Relaxed structures from a DFT study of gaseous Sn(OEt); name: ethoxotin

They can include metastable forms and fragments. An ion may have rearranged or come apart. Learned potentials proposed many of the starting structures.

The neutral form of Sn(OEt) (2 C, 5 H, 1 O and 1 Sn atoms, doublet), relaxed in ωB97X-D3(BJ):
9
pbc="F F F"
Sn -2.865 -0.626 0.621
C 0.991 -0.274 0.192
C -0.223 0.476 -0.33
O -1.302 -0.411 -0.558
H 1.27 -1.07 -0.503
H 0.771 -0.728 1.163
H 1.843 0.401 0.313
H 0.02 0.966 -1.281
H -0.505 1.266 0.382

The cation of Sn(OEt) (2 C, 5 H, 1 O and 1 Sn atoms, charge +1, singlet), relaxed in ωB97X-D3(BJ):
9
pbc="F F F"
Sn 2.769 1.316 -0.726
C -0.406 -0.913 0.3
C -0.372 0.545 -0.096
O 0.982 0.957 -0.391
H -1.437 -1.201 0.517
H -0.041 -1.548 -0.51
H 0.191 -1.09 1.197
H -0.958 0.739 -0.996
H -0.726 1.196 0.705

The anion of Sn(OEt) (2 C, 5 H, 1 O and 1 Sn atoms, charge -1, triplet), relaxed in ωB97X-D3(BJ):
9
pbc="F F F"
Sn -0.537 -0.279 -3.204
C 0.27 -0.208 1.102
C -0.142 0.316 -0.273
O -0.029 -0.685 -1.225
H -0.369 -1.049 1.388
H 0.188 0.574 1.868
H 1.304 -0.564 1.072
H 0.491 1.191 -0.521
H -1.177 0.704 -0.207
